Relaxed structures from a DFT study of the CsCl-type NiAl(110) / 7 atomic planes of N-terminated rock-salt TaN(111) / CsCl-type NiAl(110) junction

They can include metastable forms and reference structures, such as a clean host or a free molecule. Learned potentials proposed many of the starting structures, and made any amorphous part.

The stack (Al76N44Ni76Ta33), relaxed in r2SCAN under constraints:
229
Lattice="8.1417 0 0 0.1958 11.368 0 0 0 40" pbc="T T F"
Ni 2.977 0.965 6.5
Ni 7.048 0.965 6.5
Al 0.966 2.386 6.5
Al 5.037 2.386 6.5
Ni 3.026 3.807 6.5
Ni 7.097 3.807 6.5
Al 1.015 5.228 6.5
Al 5.086 5.228 6.5
Ni 3.075 6.649 6.5
Ni 7.146 6.649 6.5
Al 1.064 8.07 6.5
Al 5.135 8.07 6.5
Ni 3.124 9.491 6.5
Ni 7.195 9.491 6.5
Al 1.113 10.912 6.5
Al 5.184 10.912 6.5
Ni 0.942 0.965 8.53
Ni 5.013 0.965 8.53
Al 3.002 2.386 8.53
Al 7.073 2.386 8.53
Ni 0.991 3.807 8.53
Ni 5.062 3.807 8.53
Al 3.051 5.228 8.53
Al 7.122 5.228 8.53
Ni 1.04 6.649 8.53
Ni 5.111 6.649 8.53
Al 3.1 8.07 8.53
Al 7.171 8.07 8.53
Ni 1.089 9.491 8.53
Ni 5.16 9.491 8.53
Al 3.149 10.912 8.53
Al 7.22 10.912 8.53
Ni 7.084 3.81 10.532
Al 1.003 5.214 10.487
Al 5.078 5.225 10.549
Ni 3.063 6.631 10.548
Al 1.054 8.09 10.538
Al 5.124 8.059 10.541
Ni 2.966 0.974 10.569
Ni 7.04 0.967 10.553
Al 0.958 2.378 10.568
Al 5.021 2.396 10.598
Ni 3.025 3.807 10.57
Ni 7.139 6.665 10.575
Ni 3.099 9.481 10.556
Ni 7.183 9.495 10.586
Al 1.104 10.916 10.602
Al 5.174 10.917 10.577
Ni 1.03 6.612 12.426
Al 7.032 2.432 12.535
Ni 0.935 3.875 12.507
Ni 5.105 9.426 12.541
Al 2.978 2.436 12.598
Al 2.973 5.217 12.648
Al 7.14 5.276 12.597
Ni 5.074 6.588 12.567
Al 3.129 7.965 12.587
Al 7.119 8.04 12.65
Al 3.125 10.885 12.565
Al 7.243 10.936 12.593
Ni 0.933 1.035 12.7
Ni 4.975 0.952 12.686
Ni 5.019 3.961 12.685
Ni 1.114 9.391 12.669
Ni 2.918 0.892 14.497
Ni 7.058 1.136 14.518
Al 4.927 2.459 14.515
Ni 6.96 3.832 14.475
Al 1.084 7.648 14.512
Ni 5.468 8.098 14.535
Ni 3.125 9.319 14.46
Ni 7.479 9.522 14.51
Al 1.032 2.701 14.562
Al 5.274 10.761 14.553
Al 1.211 10.89 14.709
Al 5.148 5.603 14.842
N 6.502 4.674 16.138
N 1.511 3.452 16.22
N 3.78 5.575 16.217
N 0.861 6.753 16.158
N 5.942 7.451 16.231
N 2.121 0.412 16.257
N 4.414 2.5 16.299
N 3.065 8.756 16.253
N 0.189 9.826 16.278
N 7.455 1.404 16.376
N 5.289 10.816 16.432
Ta 6.478 9.252 16.883
Ta 1.893 5.239 17.069
Ta 5.672 1.228 17.234
Ta 7.75 3.365 17.205
Ta 4.114 7.347 17.245
Ta 7.284 6.238 17.377
Ta 0.503 0.101 17.506
Ta 2.716 2.127 17.519
Ta 4.933 4.178 17.543
Ta 1.348 8.406 17.513
Ta 3.504 10.405 17.484
N 7.533 8.103 18.455
N 4.922 8.986 18.499
N 0.846 1.932 18.615
N 3.09 4.028 18.564
N 0.441 4.789 18.615
N 5.4 6.066 18.643
N 2.587 6.808 18.589
N 4.044 0.692 18.672
N 6.224 2.692 18.682
N 7.063 11.136 18.722
N 1.764 10.188 18.788
Ta 6.697 4.592 19.656
Ta 0.756 6.675 19.718
Ta 3.033 8.727 19.722
Ta 8.161 9.6 19.836
Ta 2.189 0.584 19.893
Ta 4.361 2.481 19.852
Ta 5.985 7.716 19.935
Ta 5.338 10.619 19.927
Ta 1.574 3.491 19.981
Ta 3.763 5.49 20.028
Ta 7.484 1.486 20.094
N 7.91 3.42 21.132
N 5.1 4.064 21.105
N 7.284 6.182 21.115
N 4.043 7.309 21.079
N 1.356 8.287 21.093
N 3.578 10.465 21.086
N 5.616 1.077 21.172
N 1.904 5.374 21.205
N 0.575 11.336 21.189
N 6.637 9.595 21.273
N 2.971 1.893 21.382
Ta 5.434 5.935 22.188
Ta 4.842 8.917 22.215
Ta 0.984 1.841 22.256
Ta 3.204 3.837 22.315
Ta 7.647 7.988 22.26
Ta 1.936 10.014 22.254
Ta 6.327 2.788 22.415
Ta 0.261 4.799 22.679
Ta 2.664 6.83 22.688
Ta 3.956 0.885 22.926
Ta 7.156 11.011 22.866
N 5.954 7.615 23.42
N 3.054 8.714 23.359
N 5.261 10.632 23.361
N 2.108 0.315 23.513
N 7.422 1.477 23.528
N 0.76 6.667 23.481
N 0.285 9.602 23.524
N 4.521 2.72 23.555
N 1.455 3.464 23.617
N 6.616 4.59 23.561
N 3.873 5.457 23.599
Al 5.173 4.457 24.847
Al 1.31 10.589 25.101
Al 1.143 7.384 25.208
Al 5.453 7.686 25.203
Ni 2.928 0.644 25.286
Ni 7.327 0.732 25.284
Ni 4.944 2.015 25.254
Al 1.188 2.532 25.256
Ni 3.426 6.313 25.287
Ni 3.229 8.953 25.265
Ni 7.476 9.323 25.251
Al 5.335 10.742 25.251
Ni 1.127 0.769 27.106
Al 3.256 2.114 27.137
Al 7.226 2.166 27.147
Al 7.384 4.923 27.102
Ni 5.342 6.209 27.084
Ni 1.283 9.081 27.096
Ni 5.396 9.154 27.071
Ni 5.297 3.574 27.18
Al 3.229 4.868 27.169
Al 3.323 7.691 27.243
Al 7.385 7.703 27.152
Al 3.323 10.553 27.179
Al 7.445 10.627 27.225
Ni 5.24 0.704 27.258
Ni 1.195 3.535 27.348
Ni 1.276 6.248 27.269
Ni 3.176 0.643 29.184
Ni 7.263 0.667 29.213
Al 1.169 2.052 29.232
Al 5.24 2.086 29.228
Ni 3.228 3.483 29.201
Ni 7.301 3.503 29.207
Al 5.29 4.916 29.214
Ni 3.278 6.321 29.242
Ni 7.336 6.326 29.193
Al 5.342 7.742 29.172
Al 1.262 7.75 29.208
Ni 3.316 9.165 29.222
Ni 7.406 9.156 29.194
Al 1.315 10.592 29.171
Al 5.386 10.579 29.195
Al 1.215 4.922 29.289
Ni 1.135 0.646 31.24
Ni 5.206 0.646 31.24
Al 3.195 2.067 31.24
Al 7.266 2.067 31.24
Ni 1.184 3.488 31.24
Ni 5.255 3.488 31.24
Al 3.244 4.909 31.24
Al 7.315 4.909 31.24
Ni 1.233 6.33 31.24
Ni 5.304 6.33 31.24
Al 3.293 7.751 31.24
Al 7.364 7.751 31.24
Ni 1.282 9.172 31.24
Ni 5.353 9.172 31.24
Al 3.342 10.593 31.24
Al 7.413 10.593 31.24
Ni 3.171 0.646 33.27
Ni 7.241 0.646 33.27
Al 1.16 2.067 33.27
Al 5.231 2.067 33.27
Ni 3.22 3.488 33.27
Ni 7.29 3.488 33.27
Al 1.209 4.909 33.27
Al 5.279 4.909 33.27
Ni 3.268 6.33 33.27
Ni 7.339 6.33 33.27
Al 1.258 7.751 33.27
Al 5.328 7.751 33.27
Ni 3.317 9.172 33.27
Ni 7.388 9.172 33.27
Al 1.307 10.593 33.27
Al 5.377 10.593 33.27

The stack (Al76N44Ni76Ta33), relaxed in r2SCAN under constraints:
229
Lattice="8.1417 0 0 0.1958 11.368 0 0 0 40" pbc="T T F"
Ni 2.977 0.965 6.5
Ni 7.048 0.965 6.5
Al 0.966 2.386 6.5
Al 5.037 2.386 6.5
Ni 3.026 3.807 6.5
Ni 7.097 3.807 6.5
Al 1.015 5.228 6.5
Al 5.086 5.228 6.5
Ni 3.075 6.649 6.5
Ni 7.146 6.649 6.5
Al 1.064 8.07 6.5
Al 5.135 8.07 6.5
Ni 3.124 9.491 6.5
Ni 7.195 9.491 6.5
Al 1.113 10.912 6.5
Al 5.184 10.912 6.5
Ni 0.942 0.965 8.53
Ni 5.013 0.965 8.53
Al 3.002 2.386 8.53
Al 7.073 2.386 8.53
Ni 0.991 3.807 8.53
Ni 5.062 3.807 8.53
Al 3.051 5.228 8.53
Al 7.122 5.228 8.53
Ni 1.04 6.649 8.53
Ni 5.111 6.649 8.53
Al 3.1 8.07 8.53
Al 7.171 8.07 8.53
Ni 1.089 9.491 8.53
Ni 5.16 9.491 8.53
Al 3.149 10.912 8.53
Al 7.22 10.912 8.53
Ni 7.04 0.967 10.55
Ni 7.082 3.81 10.533
Al 1.002 5.213 10.488
Al 1.053 8.089 10.538
Al 5.123 8.054 10.544
Ni 2.964 0.975 10.57
Al 0.958 2.382 10.566
Al 5.02 2.394 10.597
Ni 3.026 3.809 10.571
Al 5.078 5.225 10.55
Ni 3.062 6.629 10.551
Ni 7.138 6.662 10.576
Ni 3.098 9.478 10.558
Ni 7.182 9.494 10.585
Al 1.103 10.916 10.601
Al 5.172 10.918 10.574
Ni 1.027 6.611 12.424
Al 7.032 2.43 12.535
Ni 0.934 3.878 12.511
Ni 5.099 9.431 12.531
Al 2.974 2.438 12.6
Al 7.135 5.273 12.603
Ni 5.069 6.572 12.584
Al 3.131 7.965 12.592
Al 7.114 8.04 12.648
Al 3.12 10.887 12.565
Al 7.24 10.937 12.589
Ni 0.933 1.046 12.694
Ni 4.969 0.954 12.687
Ni 5.017 3.941 12.669
Al 2.974 5.216 12.659
Ni 1.112 9.389 12.665
Ni 2.914 0.893 14.5
Ni 7.063 1.129 14.517
Al 4.923 2.451 14.518
Ni 6.936 3.824 14.478
Al 1.077 7.641 14.511
Ni 5.462 8.123 14.52
Ni 3.1 9.323 14.465
Ni 7.484 9.521 14.505
Al 1.021 2.706 14.568
Al 5.27 10.754 14.551
Al 1.192 10.908 14.694
Al 5.162 5.662 14.906
N 6.467 4.636 16.144
N 0.824 6.715 16.139
N 2.092 0.383 16.247
N 3.746 5.533 16.222
N 5.891 7.377 16.204
N 3.053 8.697 16.233
N 4.371 2.444 16.292
N 1.478 3.408 16.256
N 8.292 9.792 16.288
N 7.407 1.361 16.392
N 5.274 10.787 16.433
Ta 6.437 9.193 16.849
Ta 1.878 5.228 17.072
Ta 7.709 3.316 17.204
Ta 5.627 1.201 17.287
Ta 4.076 7.312 17.303
Ta 7.266 6.199 17.365
Ta 3.455 10.367 17.417
Ta 0.457 0.057 17.512
Ta 2.679 2.088 17.534
Ta 4.913 4.113 17.531
Ta 1.317 8.366 17.496
N 7.492 8.061 18.439
N 4.884 8.966 18.507
N 0.819 1.876 18.63
N 3.071 3.985 18.562
N 0.379 4.73 18.628
N 5.379 6.004 18.636
N 2.527 6.723 18.593
N 4.013 0.617 18.689
N 6.23 2.643 18.714
N 7.058 11.1 18.746
N 1.787 10.168 18.769
Ta 6.636 4.534 19.688
Ta 0.71 6.624 19.717
Ta 2.978 8.643 19.692
Ta 8.198 9.53 19.809
Ta 2.186 0.557 19.917
Ta 4.365 2.46 19.87
Ta 5.968 7.663 19.938
Ta 5.354 10.531 19.926
Ta 1.534 3.454 19.964
Ta 3.74 5.429 20.033
Ta 7.493 1.423 20.128
N 4.036 7.251 21.049
N 3.546 10.355 21.028
N 5.61 1.014 21.147
N 7.268 6.163 21.124
N 1.332 8.244 21.099
N 7.841 3.329 21.191
N 5.106 3.995 21.154
N 1.87 5.323 21.185
N 6.655 9.515 21.237
N 0.599 11.269 21.159
N 3.044 1.813 21.4
Ta 5.427 5.887 22.176
Ta 4.834 8.866 22.203
Ta 1.094 1.783 22.286
Ta 3.179 3.808 22.304
Ta 7.638 7.999 22.314
Ta 1.911 10.037 22.303
Ta 6.352 2.607 22.603
Ta 0.237 4.77 22.685
Ta 2.644 6.805 22.655
Ta 7.088 11.237 22.707
Ta 4.088 0.866 22.926
N 3.035 8.666 23.338
N 5.282 10.52 23.322
N 5.95 7.568 23.427
N 2.18 0.277 23.484
N 0.747 6.628 23.467
N 0.214 9.652 23.519
N 4.502 2.747 23.595
N 1.483 3.476 23.593
N 6.62 4.558 23.583
N 3.855 5.439 23.567
N 7.754 1.541 23.768
Al 5.119 4.36 24.806
Al 0.933 2.363 25.086
Al 1.212 10.449 25.109
Ni 4.95 1.893 25.23
Al 1.106 7.273 25.214
Al 5.371 7.566 25.189
Ni 7.416 9.129 25.221
Al 5.248 10.59 25.201
Ni 2.88 0.488 25.267
Ni 7.16 0.546 25.308
Ni 3.375 6.201 25.27
Ni 3.171 8.848 25.25
Ni 1.039 0.644 27.067
Al 3.162 1.985 27.075
Al 7.111 2.016 27.146
Al 3.133 4.734 27.134
Al 7.295 4.773 27.065
Ni 5.262 6.082 27.076
Al 7.304 7.557 27.135
Ni 1.209 8.945 27.093
Ni 5.311 9.013 27.056
Ni 5.138 0.545 27.208
Ni 5.197 3.454 27.15
Ni 1.187 6.101 27.244
Al 3.237 7.557 27.226
Al 3.239 10.418 27.163
Al 7.354 10.462 27.203
Ni 1.088 3.355 27.253
Al 1.221 10.456 29.145
Ni 3.084 0.511 29.152
Ni 7.166 0.522 29.188
Al 1.07 1.914 29.195
Al 5.14 1.941 29.191
Ni 3.126 3.333 29.156
Ni 7.2 3.36 29.188
Al 1.117 4.759 29.239
Al 5.189 4.771 29.19
Ni 3.179 6.173 29.216
Ni 7.24 6.172 29.164
Al 1.165 7.6 29.186
Al 5.248 7.599 29.151
Ni 3.216 9.023 29.203
Ni 7.31 9.015 29.172
Al 5.289 10.438 29.17
Ni 1.035 0.5 31.211
Ni 5.106 0.5 31.211
Al 3.095 1.921 31.211
Al 7.166 1.921 31.211
Ni 1.084 3.342 31.211
Ni 5.155 3.342 31.211
Al 3.144 4.763 31.211
Al 7.215 4.763 31.211
Ni 1.133 6.184 31.211
Ni 5.204 6.184 31.211
Al 3.193 7.605 31.211
Al 7.264 7.605 31.211
Ni 1.182 9.026 31.211
Ni 5.253 9.026 31.211
Al 3.242 10.447 31.211
Al 7.313 10.447 31.211
Ni 3.071 0.5 33.241
Ni 7.142 0.5 33.241
Al 1.06 1.921 33.241
Al 5.131 1.921 33.241
Ni 3.12 3.342 33.241
Ni 7.191 3.342 33.241
Al 1.109 4.763 33.241
Al 5.18 4.763 33.241
Ni 3.169 6.184 33.241
Ni 7.24 6.184 33.241
Al 1.158 7.605 33.241
Al 5.229 7.605 33.241
Ni 3.218 9.026 33.241
Ni 7.289 9.026 33.241
Al 1.207 10.447 33.241
Al 5.278 10.447 33.241

The stack (Al76N44Ni76Ta33), relaxed in r2SCAN under constraints:
229
Lattice="8.1417 0 0 0.1958 11.368 0 0 0 40" pbc="T T F"
Al 3.084 0.382 6.5
Al 7.155 0.382 6.5
Ni 1.073 1.803 6.5
Ni 5.144 1.803 6.5
Al 3.133 3.224 6.5
Al 7.204 3.224 6.5
Ni 1.122 4.645 6.5
Ni 5.193 4.645 6.5
Al 3.182 6.066 6.5
Al 7.253 6.066 6.5
Ni 1.171 7.487 6.5
Ni 5.242 7.487 6.5
Al 3.231 8.908 6.5
Al 7.302 8.908 6.5
Ni 1.22 10.329 6.5
Ni 5.291 10.329 6.5
Al 1.049 0.382 8.53
Al 5.12 0.382 8.53
Ni 3.109 1.803 8.53
Ni 7.18 1.803 8.53
Al 1.098 3.224 8.53
Al 5.169 3.224 8.53
Ni 3.158 4.645 8.53
Ni 7.229 4.645 8.53
Al 1.147 6.066 8.53
Al 5.218 6.066 8.53
Ni 3.207 7.487 8.53
Ni 7.278 7.487 8.53
Al 1.196 8.908 8.53
Al 5.267 8.908 8.53
Ni 3.256 10.329 8.53
Ni 7.327 10.329 8.53
Al 3.144 3.235 10.541
Al 7.215 3.203 10.538
Ni 5.205 4.662 10.548
Al 3.19 6.069 10.549
Al 7.266 6.08 10.487
Ni 1.185 7.484 10.532
Al 3.094 0.376 10.577
Al 7.165 0.377 10.602
Ni 1.086 1.799 10.586
Ni 5.17 1.812 10.556
Ni 1.129 4.629 10.575
Ni 5.244 7.486 10.57
Al 3.248 8.898 10.598
Al 7.311 8.915 10.567
Ni 1.228 10.326 10.552
Ni 5.303 10.319 10.569
Ni 7.239 4.681 12.426
Ni 3.164 1.868 12.541
Ni 7.333 7.418 12.507
Al 1.237 8.861 12.535
Al 1.026 0.357 12.592
Al 5.144 0.409 12.565
Al 1.15 3.253 12.65
Al 5.14 3.328 12.587
Ni 3.195 4.706 12.568
Al 1.129 6.017 12.597
Al 5.296 6.076 12.649
Al 5.291 8.857 12.598
Ni 7.155 1.903 12.669
Ni 3.25 7.333 12.685
Ni 3.294 10.342 12.686
Ni 7.336 10.258 12.7
Ni 0.79 1.771 14.509
Ni 5.145 1.974 14.46
Ni 2.801 3.195 14.534
Al 7.185 3.645 14.513
Ni 1.31 7.461 14.475
Al 3.342 8.834 14.515
Ni 1.212 10.158 14.518
Ni 5.351 10.401 14.497
Al 2.995 0.533 14.552
Al 7.237 8.592 14.562
Al 7.059 0.403 14.709
Al 3.12 5.688 14.844
N 1.768 6.621 16.138
N 2.329 3.846 16.229
N 7.41 4.543 16.158
N 4.49 5.72 16.217
N 6.759 7.843 16.221
N 8.082 1.469 16.278
N 5.206 2.54 16.253
N 3.857 8.795 16.299
N 6.15 10.883 16.256
N 2.981 0.479 16.432
N 0.816 9.891 16.376
Ta 1.793 2.044 16.882
Ta 6.376 6.055 17.068
Ta 4.157 3.947 17.247
Ta 0.52 7.931 17.205
Ta 2.599 10.067 17.234
Ta 0.986 5.058 17.377
Ta 4.767 0.891 17.483
Ta 6.923 2.889 17.513
Ta 3.337 7.118 17.543
Ta 5.554 9.169 17.518
Ta 7.768 11.194 17.506
N 3.348 2.309 18.499
N 0.738 3.192 18.455
N 5.684 4.488 18.589
N 2.87 5.229 18.643
N 7.83 6.507 18.615
N 5.18 7.268 18.564
N 7.425 9.364 18.615
N 1.207 0.159 18.722
N 2.046 8.604 18.682
N 4.226 10.604 18.672
N 6.505 1.106 18.788
Ta 5.238 2.569 19.722
Ta 7.515 4.621 19.718
Ta 1.574 6.704 19.656
Ta 0.108 1.696 19.835
Ta 2.932 0.677 19.927
Ta 2.285 3.579 19.935
Ta 3.91 8.814 19.853
Ta 6.081 10.711 19.894
Ta 4.507 5.806 20.028
Ta 6.697 7.804 19.98
Ta 0.786 9.809 20.094
N 4.692 0.831 21.085
N 6.914 3.008 21.093
N 4.227 3.987 21.079
N 0.986 5.113 21.115
N 3.17 7.232 21.105
N 0.36 7.875 21.132
N 6.366 5.921 21.205
N 2.654 10.219 21.173
N 7.891 11.327 21.189
N 1.633 1.7 21.272
N 5.297 9.403 21.384
Ta 3.429 2.379 22.215
Ta 2.836 5.36 22.188
Ta 6.334 1.281 22.254
Ta 0.623 3.308 22.261
Ta 5.067 7.459 22.314
Ta 7.285 9.454 22.256
Ta 1.943 8.507 22.415
Ta 5.607 4.465 22.688
Ta 8.009 6.497 22.679
Ta 1.114 0.284 22.865
Ta 4.314 10.41 22.929
N 3.009 0.664 23.361
N 5.216 2.581 23.358
N 2.316 3.68 23.42
N 7.986 1.693 23.524
N 7.51 4.629 23.481
N 0.848 9.819 23.528
N 6.162 10.981 23.513
N 4.397 5.838 23.599
N 1.654 6.706 23.562
N 6.815 7.831 23.617
N 3.749 8.574 23.557
Al 3.099 6.841 24.846
Al 6.961 0.708 25.101
Al 2.818 3.61 25.203
Al 7.128 3.912 25.208
Al 2.936 0.554 25.251
Ni 0.795 1.974 25.25
Ni 5.041 2.343 25.265
Ni 4.844 4.983 25.287
Al 7.082 8.764 25.256
Ni 3.326 9.282 25.255
Ni 0.943 10.564 25.284
Ni 5.343 10.652 25.286
Ni 2.875 2.142 27.071
Ni 6.988 2.215 27.096
Ni 2.929 5.087 27.084
Al 0.887 6.374 27.102
Al 1.045 9.13 27.147
Al 5.014 9.183 27.137
Ni 7.144 10.527 27.107
Al 0.826 0.67 27.225
Al 4.947 0.744 27.179
Al 0.886 3.594 27.152
Al 4.948 3.605 27.243
Al 5.042 6.429 27.169
Ni 2.974 7.722 27.18
Ni 6.995 5.048 27.269
Ni 7.076 7.761 27.348
Ni 3.031 10.593 27.259
Al 2.885 0.717 29.195
Al 6.956 0.704 29.171
Ni 0.865 2.14 29.194
Ni 4.954 2.132 29.222
Al 7.009 3.546 29.208
Al 2.928 3.554 29.172
Ni 0.935 4.97 29.193
Ni 4.993 4.975 29.242
Al 2.981 6.38 29.214
Ni 0.97 7.793 29.208
Ni 5.043 7.813 29.201
Al 3.03 9.21 29.228
Al 7.102 9.244 29.232
Ni 1.007 10.629 29.213
Ni 5.094 10.654 29.184
Al 7.056 6.374 29.289
Al 0.858 0.703 31.24
Al 4.929 0.703 31.24
Ni 2.918 2.124 31.24
Ni 6.989 2.124 31.24
Al 0.907 3.545 31.24
Al 4.978 3.545 31.24
Ni 2.967 4.966 31.24
Ni 7.038 4.966 31.24
Al 0.956 6.387 31.24
Al 5.027 6.387 31.24
Ni 3.016 7.808 31.24
Ni 7.087 7.808 31.24
Al 1.005 9.229 31.24
Al 5.076 9.229 31.24
Ni 3.065 10.65 31.24
Ni 7.136 10.65 31.24
Al 2.893 0.703 33.27
Al 6.964 0.703 33.27
Ni 0.882 2.124 33.27
Ni 4.953 2.124 33.27
Al 2.942 3.545 33.27
Al 7.013 3.545 33.27
Ni 0.931 4.966 33.27
Ni 5.002 4.966 33.27
Al 2.991 6.387 33.27
Al 7.062 6.387 33.27
Ni 0.98 7.808 33.27
Ni 5.051 7.808 33.27
Al 3.04 9.229 33.27
Al 7.111 9.229 33.27
Ni 1.029 10.65 33.27
Ni 5.1 10.65 33.27

The stack (Al75N44Ni75Ta33), relaxed in r2SCAN under constraints:
227
Lattice="8.1417 0 0 0.1958 11.368 0 0 0 40" pbc="T T F"
Ni 2.977 0.965 6.5
Ni 7.048 0.965 6.5
Al 0.966 2.386 6.5
Al 5.037 2.386 6.5
Ni 3.026 3.807 6.5
Ni 7.097 3.807 6.5
Al 1.015 5.228 6.5
Al 5.086 5.228 6.5
Ni 3.075 6.649 6.5
Ni 7.146 6.649 6.5
Al 1.064 8.07 6.5
Al 5.135 8.07 6.5
Ni 3.124 9.491 6.5
Ni 7.195 9.491 6.5
Al 1.113 10.912 6.5
Al 5.184 10.912 6.5
Ni 0.942 0.965 8.53
Ni 5.013 0.965 8.53
Al 3.002 2.386 8.53
Al 7.073 2.386 8.53
Ni 0.991 3.807 8.53
Ni 5.062 3.807 8.53
Al 3.051 5.228 8.53
Al 7.122 5.228 8.53
Ni 1.04 6.649 8.53
Ni 5.111 6.649 8.53
Al 3.1 8.07 8.53
Al 7.171 8.07 8.53
Ni 1.089 9.491 8.53
Ni 5.16 9.491 8.53
Al 3.149 10.912 8.53
Al 7.22 10.912 8.53
Ni 7.047 0.965 10.548
Ni 7.091 3.811 10.532
Al 1.011 5.215 10.486
Al 5.087 5.228 10.548
Al 1.061 8.089 10.538
Al 5.131 8.053 10.544
Ni 2.968 0.974 10.571
Al 0.965 2.383 10.563
Al 5.028 2.392 10.593
Ni 3.035 3.811 10.569
Ni 3.072 6.629 10.55
Ni 7.148 6.665 10.576
Ni 3.105 9.478 10.561
Ni 7.189 9.494 10.582
Al 1.112 10.915 10.6
Al 5.178 10.919 10.572
Ni 1.043 6.61 12.425
Al 7.05 2.428 12.53
Ni 0.953 3.882 12.505
Ni 5.108 9.433 12.525
Al 2.991 2.439 12.596
Ni 5.037 3.931 12.647
Al 7.15 5.274 12.598
Ni 5.087 6.567 12.593
Al 3.145 7.96 12.592
Al 7.13 8.045 12.648
Al 3.135 10.889 12.572
Al 7.255 10.935 12.586
Ni 0.953 1.048 12.687
Ni 4.987 0.954 12.685
Al 2.995 5.215 12.659
Ni 1.132 9.389 12.662
Ni 2.935 0.909 14.508
Ni 7.091 1.127 14.514
Al 4.945 2.456 14.51
Ni 6.944 3.826 14.467
Al 1.09 7.632 14.519
Ni 5.485 8.148 14.512
Ni 3.107 9.311 14.468
Ni 7.515 9.529 14.506
Al 5.286 10.754 14.546
Al 1.032 2.707 14.555
Al 1.22 10.918 14.686
Al 5.214 5.706 14.939
N 6.505 4.638 16.144
N 0.834 6.692 16.147
N 2.09 0.372 16.247
N 1.469 3.41 16.245
N 3.762 5.529 16.214
N 5.892 7.365 16.192
N 3.042 8.689 16.242
N 4.37 2.433 16.276
N 8.293 9.774 16.296
N 7.408 1.352 16.397
N 5.273 10.779 16.428
Ta 6.437 9.188 16.837
Ta 1.933 5.214 17.037
Ta 7.694 3.293 17.203
Ta 5.619 1.194 17.291
Ta 4.087 7.331 17.332
Ta 7.265 6.206 17.389
Ta 3.46 10.355 17.432
Ta 0.459 0.045 17.508
Ta 2.681 2.08 17.534
Ta 4.934 4.101 17.523
Ta 1.31 8.342 17.505
N 7.501 8.065 18.451
N 4.909 8.96 18.506
N 0.834 1.869 18.64
N 3.081 3.973 18.552
N 0.404 4.717 18.581
N 5.383 5.996 18.626
N 2.515 6.728 18.59
N 3.999 0.612 18.687
N 6.243 2.632 18.712
N 1.753 10.138 18.753
N 7.063 11.095 18.76
Ta 6.657 4.526 19.689
Ta 0.695 6.597 19.706
Ta 2.985 8.674 19.694
Ta 4.369 2.459 19.817
Ta 8.192 9.522 19.843
Ta 2.161 0.485 19.941
Ta 5.98 7.651 19.929
Ta 5.329 10.524 19.908
Ta 1.555 3.453 19.985
Ta 3.743 5.439 20.002
Ta 7.493 1.405 20.121
N 4.065 7.276 20.999
N 5.582 1.021 21.131
N 5.074 4.012 21.134
N 7.281 6.133 21.144
N 1.323 8.272 21.103
N 3.492 10.348 21.086
N 7.833 3.349 21.19
N 1.84 5.294 21.153
N 6.62 9.512 21.222
N 0.641 11.213 21.207
N 2.943 1.924 21.285
Ta 5.404 5.907 22.172
Ta 4.826 8.876 22.208
Ta 1.04 1.795 22.261
Ta 3.145 3.845 22.32
Ta 7.609 7.996 22.305
Ta 2.647 6.764 22.496
Ta 6.308 2.625 22.57
Ta 1.901 10.052 22.616
Ta 0.17 4.818 22.727
Ta 7.101 11.234 22.679
Ta 4.106 0.891 22.805
N 5.279 10.531 23.342
N 2.206 0.434 23.405
N 3.062 8.569 23.368
N 0.777 6.647 23.5
N 5.925 7.581 23.46
N 8.254 9.59 23.459
N 4.445 2.755 23.562
N 1.449 3.5 23.562
N 6.569 4.567 23.595
N 3.812 5.49 23.576
N 7.694 1.582 23.753
Al 4.987 4.41 24.745
Al 0.859 2.366 25.036
Al 5.068 7.568 25.109
Ni 0.737 10.172 25.122
Ni 2.623 0.403 25.209
Ni 4.759 1.879 25.2
Al 1.004 7.477 25.172
Ni 3.003 8.972 25.231
Al 5.07 10.631 25.19
Ni 6.984 0.62 25.252
Ni 0.819 0.63 26.998
Al 2.967 1.982 26.981
Al 2.887 4.785 27.027
Al 7.082 4.796 27.008
Ni 5.046 6.124 26.996
Ni 5.041 8.98 27.016
Al 7.178 10.397 27.02
Al 6.892 2.054 27.077
Ni 4.955 3.535 27.053
Al 3.025 7.522 27.104
Al 7.063 7.575 27.107
Al 2.981 10.44 27.132
Ni 4.966 0.533 27.171
Ni 0.883 3.374 27.181
Ni 0.925 6.178 27.189
Ni 1.017 8.9 27.156
Ni 2.891 0.53 29.098
Ni 6.95 0.512 29.089
Al 0.861 1.917 29.109
Al 4.936 1.963 29.11
Ni 2.919 3.348 29.076
Ni 6.991 3.373 29.119
Al 4.98 4.784 29.118
Ni 2.974 6.176 29.121
Ni 7.038 6.176 29.127
Al 5.037 7.599 29.096
Ni 3.02 9.019 29.123
Ni 7.098 9.037 29.084
Al 5.085 10.437 29.102
Al 1.009 10.472 29.088
Al 0.913 4.768 29.16
Al 0.959 7.601 29.161
Ni 0.836 0.508 31.14
Ni 4.906 0.508 31.14
Al 2.895 1.929 31.14
Al 6.966 1.929 31.14
Ni 0.884 3.35 31.14
Ni 4.955 3.35 31.14
Al 2.944 4.771 31.14
Al 7.015 4.771 31.14
Ni 0.933 6.192 31.14
Ni 5.004 6.192 31.14
Al 2.993 7.613 31.14
Al 7.064 7.613 31.14
Ni 0.982 9.034 31.14
Ni 5.053 9.034 31.14
Al 3.042 10.455 31.14
Al 7.113 10.455 31.14
Ni 2.871 0.508 33.17
Ni 6.942 0.508 33.17
Al 0.86 1.929 33.17
Al 4.931 1.929 33.17
Ni 2.92 3.35 33.17
Ni 6.991 3.35 33.17
Al 0.909 4.771 33.17
Al 4.98 4.771 33.17
Ni 2.969 6.192 33.17
Ni 7.04 6.192 33.17
Al 0.958 7.613 33.17
Al 5.029 7.613 33.17
Ni 3.018 9.034 33.17
Ni 7.089 9.034 33.17
Al 1.007 10.455 33.17
Al 5.078 10.455 33.17
